Relaxed structures: P4/mmm FePt(001) on Pm-3m KNiF3(100)

4 cells of FePt(001) on 1 of KNiF3(100), with [010] along [011]; the film is strained by +3.0% and +3.0% in the plane and −3.3% along its normal. The learned potential PET-MAD placed the film on the substrate, for up to three pairs of terminations. DFT then relaxed up to 6 Å on each side of the interface, with the rest of the substrate held and the rest of the film rigid, and the same atoms of each slab alone.

The interface (30 F, 16 Fe, 10 K, 10 Ni and 16 Pt atoms), relaxed in r2SCAN+rVV10:
82
Lattice="5.62 0 0 0 5.62 0 0 0 46.08" pbc="T T F"
F 5.616 0.002 6.806
F 2.809 2.811 6.808
K 2.814 0.005 6.892
K 0 2.812 6.893
Ni 5.619 0.001 8.778
F 1.404 1.406 8.798
F 4.213 1.405 8.798
Ni 2.81 2.811 8.779
F 1.404 4.216 8.796
F 4.215 4.215 8.799
F 0 0.001 10.765
K 2.808 0.002 10.78
F 2.808 2.811 10.767
K 5.618 2.811 10.782
Ni 0 0 12.744
F 1.405 1.405 12.744
F 4.215 1.405 12.744
Ni 2.81 2.81 12.744
F 1.405 4.215 12.744
F 4.215 4.215 12.744
F 0 0 14.731
K 2.81 0 14.731
K 0 2.81 14.731
F 2.81 2.81 14.731
Ni 0 0 16.718
F 1.405 1.405 16.718
F 4.215 1.405 16.718
Ni 2.81 2.81 16.718
F 1.405 4.215 16.718
F 4.215 4.215 16.718
F 0 0 18.705
K 2.81 0 18.705
K 0 2.81 18.705
F 2.81 2.81 18.705
Ni 0 0 20.696
F 1.405 1.405 20.693
F 4.215 1.405 20.693
Ni 2.81 2.81 20.703
F 1.405 4.215 20.693
F 4.215 4.215 20.693
K 2.81 0 22.643
K 0 2.809 22.644
F 0 0 22.68
F 2.81 2.81 22.692
F 1.421 1.422 24.66
F 4.198 1.422 24.66
F 1.421 4.198 24.66
F 4.198 4.198 24.66
Ni 0 0 24.756
Ni 2.81 2.81 24.796
Fe 1.283 1.279 26.735
Fe 4.337 1.279 26.735
Fe 1.283 4.34 26.735
Fe 4.337 4.34 26.735
Pt 2.81 2.81 28.328
Pt 2.81 0 28.434
Pt 0 2.81 28.43
Pt 0 0 28.609
Fe 1.438 1.439 30.27
Fe 4.182 1.439 30.27
Fe 1.438 4.18 30.27
Fe 4.182 4.18 30.27
Pt 0 0 32.066
Pt 2.81 0 32.066
Pt 0 2.81 32.066
Pt 2.81 2.81 32.066
Fe 1.405 1.405 33.859
Fe 4.215 1.405 33.859
Fe 1.405 4.215 33.859
Fe 4.215 4.215 33.859
Pt 0 0 35.651
Pt 2.81 0 35.651
Pt 0 2.81 35.651
Pt 2.81 2.81 35.651
Fe 1.405 1.405 37.444
Fe 4.215 1.405 37.444
Fe 1.405 4.215 37.444
Fe 4.215 4.215 37.444
Pt 0 0 39.237
Pt 2.81 0 39.237
Pt 0 2.81 39.237
Pt 2.81 2.81 39.237

The slab of Pm-3m KNiF3(100) alone (30 F, 10 K and 10 Ni atoms), relaxed in r2SCAN+rVV10:
50
Lattice="5.62 0 0 0 5.62 0 0 0 32" pbc="T T F"
K 2.814 0.005 7.138
F 5.616 0.002 7.053
K 0 2.812 7.139
F 2.809 2.811 7.054
Ni 5.619 0.001 9.025
F 1.404 1.406 9.044
F 4.213 1.405 9.044
Ni 2.81 2.811 9.026
F 1.404 4.216 9.043
F 4.215 4.215 9.045
F 0 0.001 11.012
K 2.808 0.002 11.026
F 2.808 2.811 11.013
K 5.618 2.811 11.028
Ni 0 0 12.991
F 1.405 1.405 12.991
F 4.215 1.405 12.991
Ni 2.81 2.81 12.991
F 1.405 4.215 12.991
F 4.215 4.215 12.991
F 0 0 14.978
K 2.81 0 14.978
K 0 2.81 14.978
F 2.81 2.81 14.978
Ni 0 0 16.965
F 1.405 1.405 16.965
F 4.215 1.405 16.965
Ni 2.81 2.81 16.965
F 1.405 4.215 16.965
F 4.215 4.215 16.965
F 0 0 18.951
K 2.81 0 18.951
K 0 2.81 18.951
F 2.81 2.81 18.951
F 1.404 1.406 20.938
F 4.214 1.402 20.939
Ni 2.811 2.809 20.933
F 1.408 4.216 20.938
F 4.219 4.212 20.939
Ni 0.001 5.619 20.933
F 2.811 2.809 22.919
F 0.003 5.618 22.919
K 0.002 2.809 22.978
K 2.813 5.619 22.979
F 1.408 1.403 24.933
F 4.218 1.403 24.932
Ni 2.813 2.808 24.871
F 1.408 4.213 24.933
F 4.217 4.214 24.932
Ni 0.003 5.618 24.871

The strained slab of P4/mmm FePt(001) alone (16 Fe and 16 Pt atoms), relaxed in r2SCAN+rVV10:
32
Lattice="5.62 0 0 0 5.62 0 0 0 25.6" pbc="T T F"
Fe 1.578 1.497 6.601
Fe 4.05 1.508 6.617
Fe 1.579 4.132 6.602
Fe 4.05 4.119 6.616
Pt 0.003 0.004 8.144
Pt 0.01 2.813 8.248
Pt 2.81 0.004 8.365
Pt 2.812 2.813 8.504
Fe 1.327 1.373 10.111
Fe 4.292 1.374 10.11
Fe 1.327 4.254 10.111
Fe 4.292 4.254 10.11
Pt 2.808 0.004 11.904
Pt 5.618 0.004 11.904
Pt 2.808 2.814 11.904
Pt 5.618 2.814 11.904
Fe 1.403 1.409 13.696
Fe 4.213 1.409 13.696
Fe 1.403 4.219 13.696
Fe 4.213 4.219 13.696
Pt 2.808 0.004 15.489
Pt 5.618 0.004 15.489
Pt 2.808 2.814 15.489
Pt 5.618 2.814 15.489
Fe 1.403 1.409 17.282
Fe 4.213 1.409 17.282
Fe 1.403 4.219 17.282
Fe 4.213 4.219 17.282
Pt 2.808 0.004 19.074
Pt 5.618 0.004 19.074
Pt 2.808 2.814 19.074
Pt 5.618 2.814 19.074

The interface (30 F, 16 Fe, 10 K, 10 Ni and 16 Pt atoms), relaxed in r2SCAN+rVV10:
82
Lattice="5.62 0 0 0 5.62 0 0 0 46.08" pbc="T T F"
F 5.616 0.002 6.572
F 2.809 2.811 6.573
K 2.814 0.005 6.657
K 0 2.812 6.659
Ni 5.619 0.001 8.544
Ni 2.81 2.811 8.545
F 1.404 1.406 8.563
F 4.213 1.405 8.563
F 1.404 4.216 8.562
F 4.215 4.215 8.564
F 0 0.001 10.531
K 2.808 0.002 10.545
F 2.808 2.811 10.532
K 5.618 2.811 10.547
Ni 0 0 12.51
F 1.405 1.405 12.51
F 4.215 1.405 12.51
Ni 2.81 2.81 12.51
F 1.405 4.215 12.51
F 4.215 4.215 12.51
F 0 0 14.497
K 2.81 0 14.497
K 0 2.81 14.497
F 2.81 2.81 14.497
Ni 0 0 16.484
F 1.405 1.405 16.484
F 4.215 1.405 16.484
Ni 2.81 2.81 16.484
F 1.405 4.215 16.484
F 4.215 4.215 16.484
F 0 0 18.471
K 2.81 0 18.471
K 0 2.81 18.471
F 2.81 2.81 18.471
F 1.406 1.404 20.459
F 4.216 1.406 20.457
Ni 2.81 2.81 20.467
F 1.404 4.213 20.457
F 4.214 4.215 20.455
Ni 0 5.619 20.464
K 2.811 0.001 22.433
K 0.001 2.809 22.434
F 2.811 2.811 22.465
F 0 5.618 22.458
F 1.405 1.404 24.316
F 4.218 1.403 24.318
F 1.404 4.216 24.318
F 4.218 4.217 24.319
Ni 0.002 0 24.462
Ni 2.812 2.81 24.475
Pt 1.368 1.389 26.858
Pt 4.175 1.39 26.858
Pt 1.369 4.196 26.858
Pt 4.175 4.195 26.859
Fe 5.583 2.794 28.54
Fe 2.774 5.603 28.54
Fe 2.775 2.794 28.55
Fe 5.585 5.604 28.552
Pt 1.37 1.389 30.38
Pt 4.18 1.389 30.382
Pt 1.37 4.199 30.382
Pt 4.18 4.199 30.386
Fe 2.775 2.794 32.155
Fe 5.585 2.794 32.155
Fe 2.775 5.604 32.155
Fe 5.585 5.604 32.155
Pt 1.37 1.389 33.948
Pt 4.18 1.389 33.948
Pt 1.37 4.199 33.948
Pt 4.18 4.199 33.948
Fe 2.775 2.794 35.741
Fe 5.585 2.794 35.741
Fe 2.775 5.604 35.741
Fe 5.585 5.604 35.741
Pt 1.37 1.389 37.533
Pt 4.18 1.389 37.533
Pt 1.37 4.199 37.533
Pt 4.18 4.199 37.533
Fe 2.775 2.794 39.326
Fe 5.585 2.794 39.326
Fe 2.775 5.604 39.326
Fe 5.585 5.604 39.326

The strained slab of P4/mmm FePt(001) alone (16 Fe and 16 Pt atoms), relaxed in r2SCAN+rVV10:
32
Lattice="5.62 0 0 0 5.62 0 0 0 25.6" pbc="T T F"
Pt 1.374 1.391 6.606
Pt 4.184 1.391 6.606
Pt 1.374 4.201 6.606
Pt 4.184 4.201 6.606
Fe 2.779 2.796 8.291
Fe 5.589 2.796 8.291
Fe 2.779 5.606 8.291
Fe 5.589 5.606 8.291
Pt 1.375 1.391 10.13
Pt 4.185 1.391 10.13
Pt 1.375 4.201 10.13
Pt 4.185 4.201 10.13
Fe 2.78 2.796 11.904
Fe 5.59 2.796 11.904
Fe 2.78 5.606 11.904
Fe 5.59 5.606 11.904
Pt 1.375 1.391 13.696
Pt 4.185 1.391 13.696
Pt 1.375 4.201 13.696
Pt 4.185 4.201 13.696
Fe 2.78 2.796 15.489
Fe 5.59 2.796 15.489
Fe 2.78 5.606 15.489
Fe 5.59 5.606 15.489
Pt 1.375 1.391 17.282
Pt 4.185 1.391 17.282
Pt 1.375 4.201 17.282
Pt 4.185 4.201 17.282
Fe 2.78 2.796 19.074
Fe 5.59 2.796 19.074
Fe 2.78 5.606 19.074
Fe 5.59 5.606 19.074

The interface (30 F, 16 Fe, 10 K, 10 Ni and 16 Pt atoms), relaxed in r2SCAN+rVV10:
82
Lattice="5.62 0 0 0 5.62 0 0 0 48" pbc="T T F"
F 1.404 1.408 7.293
F 4.214 1.406 7.291
F 1.404 4.216 7.292
F 4.214 4.218 7.294
Ni 0 0.002 7.404
Ni 2.811 2.812 7.403
F 0 0.001 9.337
K 2.813 0.002 9.28
K 0 2.815 9.282
F 2.808 2.811 9.338
Ni 0 0 11.313
F 1.404 1.407 11.304
F 4.213 1.404 11.304
Ni 2.811 2.81 11.314
F 1.406 4.214 11.303
F 4.215 4.213 11.305
F 0 0 13.285
K 2.81 0 13.285
K 0 2.81 13.285
F 2.81 2.81 13.285
Ni 0 0 15.272
F 1.405 1.405 15.272
F 4.215 1.405 15.272
Ni 2.81 2.81 15.272
F 1.405 4.215 15.272
F 4.215 4.215 15.272
F 0 0 17.259
K 2.81 0 17.259
K 0 2.81 17.259
F 2.81 2.81 17.259
Ni 0 0 19.246
F 1.405 1.405 19.246
F 4.215 1.405 19.246
Ni 2.81 2.81 19.246
F 1.405 4.215 19.246
F 4.215 4.215 19.246
F 0.003 0.001 21.245
K 2.808 0.001 21.231
F 2.808 2.809 21.245
K 5.618 2.809 21.231
Ni 0 0 23.25
F 1.405 1.405 23.218
F 4.216 1.405 23.211
Ni 2.811 2.809 23.25
F 1.405 4.214 23.217
F 4.215 4.216 23.21
K 2.807 0 25.092
K 5.617 2.822 25.095
F 2.818 2.807 25.235
F 5.617 5.615 25.234
Pt 1.332 1.502 28.133
Pt 4.14 1.504 28.131
Pt 1.33 4.314 28.134
Pt 4.143 4.312 28.133
Fe 2.738 0.098 29.81
Fe 5.544 0.101 29.803
Fe 2.735 2.91 29.804
Fe 5.546 2.907 29.811
Pt 1.331 1.504 31.641
Pt 4.141 1.504 31.644
Pt 1.331 4.314 31.639
Pt 4.141 4.314 31.641
Fe 2.736 0.099 33.41
Fe 5.546 0.099 33.41
Fe 2.736 2.909 33.41
Fe 5.546 2.909 33.41
Pt 1.331 1.504 35.203
Pt 4.141 1.504 35.203
Pt 1.331 4.314 35.203
Pt 4.141 4.314 35.203
Fe 2.736 0.099 36.995
Fe 5.546 0.099 36.995
Fe 2.736 2.909 36.995
Fe 5.546 2.909 36.995
Pt 1.331 1.504 38.788
Pt 4.141 1.504 38.788
Pt 1.331 4.314 38.788
Pt 4.141 4.314 38.788
Fe 2.736 0.099 40.581
Fe 5.546 0.099 40.581
Fe 2.736 2.909 40.581
Fe 5.546 2.909 40.581

The slab of Pm-3m KNiF3(100) alone (30 F, 10 K and 10 Ni atoms), relaxed in r2SCAN+rVV10:
50
Lattice="5.62 0 0 0 5.62 0 0 0 32" pbc="T T F"
F 1.404 1.408 7.057
F 4.214 1.406 7.055
F 1.404 4.216 7.056
F 4.214 4.218 7.058
Ni 0 0.002 7.168
Ni 2.811 2.812 7.167
K 2.813 0.002 9.044
K 0 2.815 9.046
F 0 0.001 9.101
F 2.808 2.811 9.102
Ni 0 0 11.077
F 1.404 1.407 11.068
F 4.213 1.404 11.068
Ni 2.811 2.81 11.078
F 1.406 4.214 11.067
F 4.215 4.213 11.068
F 0 0 13.049
K 2.81 0 13.049
K 0 2.81 13.049
F 2.81 2.81 13.049
Ni 0 0 15.036
F 1.405 1.405 15.036
F 4.215 1.405 15.036
Ni 2.81 2.81 15.036
F 1.405 4.215 15.036
F 4.215 4.215 15.036
F 0 0 17.023
K 2.81 0 17.023
K 0 2.81 17.023
F 2.81 2.81 17.023
Ni 0 0 19.01
F 1.405 1.405 19.01
F 4.215 1.405 19.01
Ni 2.81 2.81 19.01
F 1.405 4.215 19.01
F 4.215 4.215 19.01
F 0.001 0 20.995
K 2.811 0 20.975
K 0.001 2.81 20.975
F 2.811 2.81 20.995
F 1.407 1.404 22.966
F 4.217 1.403 22.966
Ni 2.812 2.809 22.994
F 1.407 4.213 22.966
F 4.216 4.214 22.966
Ni 0.002 5.619 22.994
K 0.002 2.809 24.842
K 2.812 5.619 24.842
F 2.812 2.808 24.969
F 0.002 5.618 24.969
